Hg3PSb (Pmm2)

Hg3PSb was modelled from Zn3PSb (Pmm2; itself a randomly generated crystal) by replacing Zn by Hg.

How was it computed?
VASP relaxed the cell in PBEsol, with PBE PAW potentials (P, Sb, Hg), a 500 eV cutoff, Gaussian smearing of 0.1 eV. A copy was also relaxed with the machine-learned potential PET-MAD-S 1.6.

Computing times, on virtual CPUs of a shared server
Method | k-points | One run
PBEsol (VASP) | 9×8×6 | 3.9 min on 1 CPU
r2SCAN (VASP) | 9×8×6 | 6.6 min on 6 CPUs
PET-MAD-S 1.6 | n/a | under 1 s on 1 CPU
One run is the wall time to compute the 5-atom cell from scratch, at fixed geometry with those k-points, plus any analysis of its bands, orbitals and charges, which differs between methods.

A machine-learned potential finds that this structure, once disturbed, distorts and gains at least 105 meV per atom. The density of states is a broadened average over interpolated bands, and can be 20% or more from the value at the Fermi level itself. The formation energy's elemental references include orthorhombic P.

Where are the atoms?
The crystal is orthorhombic (Pmm2). Its primitive cell in JSON:
{"lattice_angstrom": [[4.3473, 0.0, 0.0], [0.0, 4.5459, 0.0], [0.0, 0.0, 6.7978]], "species": ["P", "Hg", "Hg", "Hg", "Sb"], "fractional": [[0.0, 0.5, 0.3866], [0.5, 0.5, 0.1203], [0.5, 0.5, 0.5975], [0.0, 0.0, 0.176], [0.5, 0.0, 0.8635]]}

What does the calculation predict?
Formation energy (eV/atom): PBEsol gives 0.250, PET-MAD-S 1.6 gives 0.329
Volume per atom (Å³): PBEsol gives 26.87, PET-MAD-S 1.6 gives 27.53
Density of states at E_F (states/eV per atom): PBEsol gives 0.35

It has no band gap in PBEsol.

What is known of its stability?
At 0 K, PET-MAD-S 1.6 finds it unstable, with imaginary vibration at the zone centre (down to 53i cm⁻¹). In PBEsol it is unstable against its elements.